Relaxed surfaces of AsPB2 (Pna21)

Miller indices refer to the conventional cell with roughly a = 5.7 Å, b = 6.6 Å, c = 5.4 Å. A slab's termination, or an adsorbate's site, needn't be the most stable one. Unless it was free, the lattice is the bulk crystal's, which may come from another functional.

A (100) slab (8 As, 16 B and 8 P atoms), relaxed in r2SCAN:
32
Lattice="5.4333 0 0 0 6.5539 0 0 0 23.4329" pbc="T T F"
As 2.722 2.459 6.858
P 2.76 5.737 7.057
B 4.607 2.402 7.33
B 4.557 5.787 7.357
P 0.042 0.814 7.887
B 2.012 0.787 7.859
As 0.053 4.099 7.897
B 2.118 4.128 7.946
As 2.727 0.828 9.808
B 4.799 0.874 9.794
P 2.729 4.088 9.833
B 4.703 4.041 9.882
B 1.998 2.514 10.731
P 0.016 2.456 10.753
As 0.02 5.736 10.78
B 2.099 5.679 10.809
B 4.816 2.402 12.624
As 2.737 2.459 12.653
P 2.733 5.733 12.68
B 4.714 5.791 12.702
P 0.012 0.811 13.6
B 1.987 0.765 13.551
As 0.011 4.105 13.625
B 2.082 4.151 13.638
As 2.77 0.822 15.536
B 4.835 0.851 15.487
P 2.759 4.09 15.546
B 4.728 4.063 15.574
B 1.84 2.51 16.076
B 1.891 5.679 16.103
P 0.043 2.46 16.376
As 0.006 5.736 16.575

A (120) slab (16 As, 32 B and 16 P atoms), relaxed in r2SCAN:
64
Lattice="5.4333 0 0 0 13.101 0 0 0 23.4817" pbc="T T F"
As 0.001 1.644 6.911
As 0.013 4.921 6.928
P 0.046 8.176 7.043
P 0.038 11.448 7.024
B 1.832 11.456 7.308
B 1.887 1.718 7.376
B 1.9 4.92 7.427
B 1.841 8.108 7.359
As 2.773 0.004 7.901
P 2.762 3.301 7.938
P 2.756 6.548 7.933
B 4.727 6.599 7.902
As 2.77 9.798 7.89
B 4.83 9.813 7.866
B 4.835 13.047 7.946
B 4.734 3.282 7.982
P 0.01 3.255 9.826
B 1.985 3.262 9.798
B 2.079 6.615 9.842
P 0.015 13.093 9.826
As 0.008 6.547 9.858
As 0.013 9.837 9.858
B 2.083 9.833 9.926
B 1.988 13.032 9.882
B 4.82 1.622 10.715
As 2.742 1.617 10.791
B 4.816 4.831 10.824
As 2.737 4.898 10.793
P 2.729 8.202 10.795
P 2.733 11.473 10.791
B 4.714 11.535 10.761
B 4.71 8.193 10.869
B 1.993 8.173 12.612
As 0.025 1.648 12.691
B 1.997 4.831 12.72
P 0.016 4.893 12.691
P 0.012 8.164 12.687
As 0.021 11.469 12.688
B 2.099 11.535 12.657
B 2.103 1.643 12.766
B 4.705 3.335 13.6
As 2.729 6.529 13.624
B 4.8 6.533 13.556
As 2.725 9.819 13.624
B 4.796 9.751 13.64
P 2.727 0.01 13.656
B 4.702 0.003 13.684
P 2.732 3.273 13.656
B 2.119 3.319 15.536
P 0.039 9.818 15.549
P 0.045 13.065 15.544
B 2.018 13.084 15.499
As 0.056 3.261 15.581
As 0.053 6.568 15.591
B 2.114 6.553 15.616
B 2.01 9.767 15.58
B 4.604 1.547 16.106
B 4.557 8.258 16.123
B 4.616 11.446 16.055
B 4.549 4.911 16.173
P 2.762 8.19 16.439
P 2.755 4.918 16.457
As 2.718 1.621 16.57
As 2.73 11.445 16.553

A (110) slab (12 As, 24 B and 12 P atoms), relaxed in r2SCAN with the first 16 atoms held:
48
Lattice="5.4333 0 0 0 8.6674 0 0 0 26.0253" pbc="T T F"
As 0.002 4.023 11.241
B 2.082 4.095 11.229
B 4.799 2.084 11.587
As 2.719 2.156 11.574
As 0.002 7.124 12.308
B 2.082 7.102 12.377
B 4.696 5.244 12.73
P 2.712 5.269 12.67
B 1.979 1.468 13.375
P 5.429 1.532 13.359
P 2.712 8.359 13.745
B 4.696 8.423 13.729
B 1.979 4.647 14.374
P 5.429 4.622 14.435
B 4.799 2.789 14.727
As 2.719 2.767 14.796
As 0.009 0.346 6.813
As 2.737 7.037 7.18
B 1.907 0.191 7.336
B 4.641 7.367 7.614
As 0.011 3.439 7.947
B 4.718 1.546 8.395
P 2.755 1.557 8.352
B 1.904 3.263 8.415
B 1.978 6.417 9.051
P 0.012 6.471 9.079
P 2.726 4.657 9.438
B 4.702 4.7 9.425
B 1.973 0.925 10.098
P 5.43 0.914 10.124
B 4.798 7.754 10.448
As 2.722 7.707 10.497
As 0.001 7.749 15.527
B 2.079 7.805 15.517
B 4.787 5.81 15.868
As 2.713 5.874 15.878
As 0.023 2.156 16.628
B 2.088 2.155 16.677
P 2.736 0.335 16.975
B 4.697 0.288 17.036
B 4.56 3.583 17.707
P 0.036 5.243 17.695
B 1.999 5.197 17.716
P 2.762 3.422 18.003
B 1.87 8.085 18.405
B 4.638 6.65 18.682
P 0.052 8.341 18.746
As 2.742 6.473 19.223

A (010) slab (8 As, 16 B and 8 P atoms), relaxed in r2SCAN:
32
Lattice="5.4333 0 0 0 5.6719 0 0 0 25.4616" pbc="T T F"
As 0.034 0.406 6.862
P 2.771 2.365 6.987
B 4.584 2.137 7.307
B 1.932 0.704 7.363
As 0.031 3.337 8.63
B 2.087 3.35 8.566
P 2.744 5.187 8.615
B 4.708 5.246 8.659
B 1.987 0.43 10.214
P 0.007 0.455 10.259
B 4.806 2.312 10.338
As 2.729 2.354 10.273
B 4.809 5.151 11.848
P 0.007 3.294 11.908
As 2.73 5.182 11.915
B 1.989 3.259 11.971
As 0.013 0.489 13.547
B 4.706 2.413 13.49
B 2.093 0.521 13.614
P 2.724 2.378 13.554
B 2.089 3.36 15.124
As 0.013 3.318 15.189
P 2.724 5.217 15.203
B 4.704 5.242 15.248
B 1.992 0.426 16.802
P 0.027 0.484 16.846
As 2.748 2.335 16.832
B 4.804 2.322 16.895
B 4.648 4.968 18.099
B 1.867 3.535 18.154
P 0.054 3.307 18.474
As 2.751 5.266 18.599

A (210) slab (16 As, 32 B and 16 P atoms), relaxed in r2SCAN with the first 24 atoms held:
64
Lattice="5.4333 0 0 0 14.2823 0 0 0 23.8263" pbc="T T F"
P 2.712 14.101 10.191
B 4.696 14.058 10.242
As 0.002 1.697 10.403
B 2.082 1.655 10.463
As 2.719 5.446 10.815
B 4.799 5.374 10.805
As 0.002 7.327 11.057
B 2.082 7.399 11.067
B 4.799 11.117 11.41
As 2.719 11.075 11.469
B 1.979 12.996 11.63
P 5.429 12.954 11.681
P 2.712 2.443 12.145
B 4.696 2.509 12.149
B 1.979 4.248 12.326
P 5.429 4.314 12.329
B 4.696 8.043 12.844
P 2.712 8.086 12.794
As 0.002 9.964 13.006
B 2.082 9.922 13.065
B 4.799 13.641 13.408
As 2.719 13.713 13.417
As 0.002 1.312 13.66
B 2.082 1.384 13.67
P 2.763 0.177 6.911
P 0.055 2.064 7.102
B 4.567 0.416 7.263
B 1.863 1.757 7.411
P 2.768 5.848 7.571
As 0.03 7.766 7.692
B 4.584 5.984 7.973
As 2.717 11.41 8.12
B 1.934 7.443 8.154
As 0.046 13.319 8.4
B 2.105 13.38 8.44
B 4.609 11.539 8.574
As 2.741 2.846 8.844
B 4.802 2.849 8.79
B 1.981 4.745 9.017
P 0.022 4.676 9.054
P 2.73 8.488 9.539
B 4.697 8.508 9.519
P 0.014 10.295 9.727
B 1.985 10.275 9.704
B 4.803 5.091 14.039
As 2.737 5.078 14.079
P 0.017 6.92 14.283
B 1.979 6.979 14.257
P 2.735 10.735 14.754
B 4.7 10.766 14.775
P 0.015 12.555 14.939
B 1.985 12.529 14.959
B 1.898 3.745 15.303
P 2.76 2.062 15.44
B 4.721 2.044 15.469
As 0.004 3.984 15.704
B 4.637 7.919 15.678
B 1.924 9.435 15.869
As 2.731 7.624 16.126
B 4.649 13.605 16.325
As 0.02 9.616 16.376
B 1.859 0.764 16.511
As 2.748 13.269 16.793
P 0.048 0.917 16.91

A (320) slab (28 As, 56 B and 28 P atoms), relaxed in r2SCAN with the first 64 atoms held:
112
Lattice="5.4333 0 0 0 22.6994 0 0 0 25.3735" pbc="T T F"
P 2.712 3.312 10.245
B 4.696 3.378 10.242
B 1.979 5.126 10.217
P 5.429 5.192 10.214
P 2.712 8.992 10.243
As 0.002 10.882 10.238
B 4.799 14.581 10.215
As 2.719 14.653 10.217
As 0.002 16.55 10.242
B 2.082 16.622 10.244
As 2.719 20.321 10.221
B 4.799 20.356 10.157
B 1.979 22.248 10.161
P 5.429 22.211 10.216
B 4.696 8.955 10.298
B 2.082 10.847 10.302
B 4.799 6.168 11.795
B 1.979 8.059 11.799
B 4.799 0.392 11.853
As 2.719 0.465 11.854
As 0.002 2.362 11.88
B 2.082 2.434 11.881
As 2.719 6.133 11.859
P 5.429 8.023 11.854
P 2.712 11.823 11.883
B 4.696 11.889 11.879
B 1.979 13.637 11.855
P 5.429 13.703 11.851
P 2.712 17.503 11.88
B 4.696 17.467 11.935
As 0.002 19.393 11.876
B 2.082 19.358 11.939
B 4.799 14.679 13.433
B 1.979 16.571 13.437
P 2.712 3.315 13.518
As 0.002 5.205 13.513
B 4.799 8.904 13.49
As 2.719 8.976 13.492
As 0.002 10.873 13.517
B 2.082 10.946 13.519
As 2.719 14.644 13.496
P 5.429 16.535 13.492
P 2.712 20.335 13.521
B 4.696 20.4 13.517
B 1.979 22.148 13.493
P 5.429 22.214 13.489
B 4.696 3.279 13.573
B 2.082 5.17 13.577
As 2.719 0.456 15.134
B 4.799 0.491 15.07
P 5.429 2.346 15.129
B 1.979 2.383 15.074
B 1.979 7.96 15.13
P 5.429 8.026 15.126
B 4.799 17.415 15.128
As 2.719 17.488 15.13
P 2.712 6.146 15.158
B 4.696 6.212 15.154
P 2.712 11.826 15.156
B 4.696 11.79 15.211
As 0.002 13.717 15.151
B 2.082 13.682 15.214
As 0.002 19.384 15.155
B 2.082 19.457 15.157
As 0.029 16.605 6.842
As 2.736 20.279 6.828
As 0.009 22.294 6.847
P 2.761 14.672 6.946
B 4.572 14.872 7.323
B 1.932 16.326 7.341
B 4.641 20.523 7.312
B 1.907 22.039 7.321
As 0.001 2.415 8.545
As 2.72 6.08 8.478
As 5.431 8.112 8.494
As 2.71 11.758 8.507
P 0.039 13.705 8.534
B 2 13.715 8.506
P 2.756 0.493 8.572
B 4.718 0.467 8.632
P 2.73 17.527 8.595
B 4.699 17.554 8.576
B 1.982 19.325 8.555
P 0.017 19.359 8.573
B 4.622 6.342 8.948
B 4.603 12.052 8.86
B 1.894 2.149 8.965
B 1.901 7.849 8.965
B 4.633 9.212 16.389
B 1.851 10.661 16.395
B 1.879 5.062 16.456
B 4.55 14.895 16.504
As 2.757 3.32 16.825
B 4.816 3.263 16.787
P 0.037 10.863 16.781
P 2.754 14.671 16.765
P 0.037 16.52 16.813
B 2 16.472 16.813
P 2.737 20.348 16.815
As 0.021 22.192 16.816
As 5.42 5.261 16.869
As 2.732 8.92 16.87
B 4.697 20.284 16.86
B 2.082 22.192 16.868
B 4.639 17.717 18.046
B 1.868 19.175 18.045
B 4.576 0.736 18.116
B 1.846 2.08 18.11
P 0.043 2.364 18.43
P 0.051 19.365 18.431
P 2.769 0.463 18.455
As 2.742 17.438 18.537

A (210) slab (32 As, 64 B and 32 P atoms), relaxed in r2SCAN:
128
Lattice="5.4333 0 0 0 28.5646 0 0 0 24.4748" pbc="T T F"
P 2.777 0.174 6.89
P 0.069 2.063 7.088
B 4.581 0.412 7.243
B 1.877 1.757 7.389
P 2.781 5.858 7.56
P 2.773 20.114 7.578
As 0.043 7.78 7.679
As 0.041 22.042 7.694
B 4.598 5.998 7.962
B 4.583 20.269 7.985
B 1.945 7.451 8.146
As 2.749 11.434 8.094
As 2.732 25.673 8.104
B 1.942 21.705 8.169
As 0.027 13.426 8.347
As 0.059 27.595 8.379
B 2.118 27.647 8.408
B 4.652 11.616 8.607
B 4.622 25.814 8.568
As 2.754 2.852 8.819
B 4.815 2.861 8.77
B 1.933 13.128 8.801
As 2.733 17.053 8.781
P 0.035 4.687 9.042
B 1.995 4.752 9.003
B 2.012 18.992 9.022
P 0.05 18.983 9.068
B 4.625 17.298 9.194
P 2.742 8.492 9.534
B 4.71 8.528 9.505
B 4.707 22.782 9.526
P 2.738 22.751 9.558
P 0.028 10.316 9.725
B 1.992 10.28 9.692
B 1.994 24.544 9.694
P 0.023 24.571 9.73
P 2.745 14.117 10.205
B 4.708 14.065 10.219
P 2.733 28.371 10.15
B 4.709 28.356 10.22
As 0.02 1.713 10.382
B 2.097 1.651 10.432
B 2.101 15.947 10.445
As 0.033 15.964 10.413
As 2.733 5.448 10.805
B 4.811 5.384 10.798
As 2.729 19.714 10.829
B 4.801 19.677 10.847
As 0.015 7.34 11.035
B 2.092 7.401 11.072
As 0.015 21.623 11.074
B 2.092 21.666 11.099
B 4.808 11.116 11.425
As 2.73 25.356 11.446
B 4.805 25.39 11.421
As 2.732 11.075 11.454
B 1.992 12.989 11.649
P 0.017 27.232 11.649
B 2 27.279 11.605
P 0.012 12.955 11.669
P 2.735 2.447 12.122
B 4.717 2.51 12.132
P 2.732 16.725 12.15
B 4.71 16.79 12.174
B 1.993 4.25 12.3
P 0.016 4.315 12.325
B 2.001 18.53 12.342
P 0.018 18.593 12.353
P 2.729 8.085 12.806
B 4.708 8.05 12.826
P 2.733 22.372 12.825
B 4.716 22.325 12.87
As 0.015 9.965 13.02
As 0.014 24.248 13.029
B 2.091 9.924 13.05
B 2.089 24.214 13.054
B 4.809 13.639 13.402
As 2.732 13.7 13.439
B 4.808 27.938 13.376
As 2.731 27.981 13.401
As 0.012 1.326 13.646
B 2.084 1.362 13.628
As 0.016 15.591 13.67
B 2.094 15.655 13.677
B 4.817 5.093 14.03
B 4.814 19.389 14.043
As 2.75 5.076 14.062
As 2.737 19.327 14.092
P 0.029 6.922 14.269
B 1.991 6.975 14.256
P 0.016 21.234 14.325
B 1.992 21.248 14.255
P 2.745 10.724 14.75
P 2.739 25.033 14.745
B 4.709 10.76 14.783
B 4.711 25.061 14.781
P 0.026 12.547 14.941
B 1.99 26.822 14.949
P 0.021 26.853 14.917
B 1.993 12.512 14.97
B 1.908 3.742 15.28
P 2.767 2.057 15.406
P 2.751 16.353 15.433
B 4.729 2.048 15.453
B 4.711 16.288 15.471
As 0.016 3.987 15.693
B 4.649 7.912 15.673
As 0.038 18.188 15.655
B 2.099 18.179 15.705
B 1.936 9.423 15.868
B 1.906 23.791 15.906
As 2.744 7.613 16.128
As 2.776 22.009 16.096
B 4.835 21.958 16.066
B 4.662 13.589 16.329
B 4.659 27.899 16.306
As 0.033 9.606 16.381
As 0.015 23.931 16.37
B 1.867 0.771 16.49
B 1.881 15.042 16.513
As 2.76 13.259 16.796
As 2.758 27.562 16.78
P 0.056 0.926 16.897
P 0.064 15.182 16.915
B 4.594 19.283 17.085
B 1.864 20.628 17.232
P 2.786 18.977 17.386
P 0.06 20.866 17.585
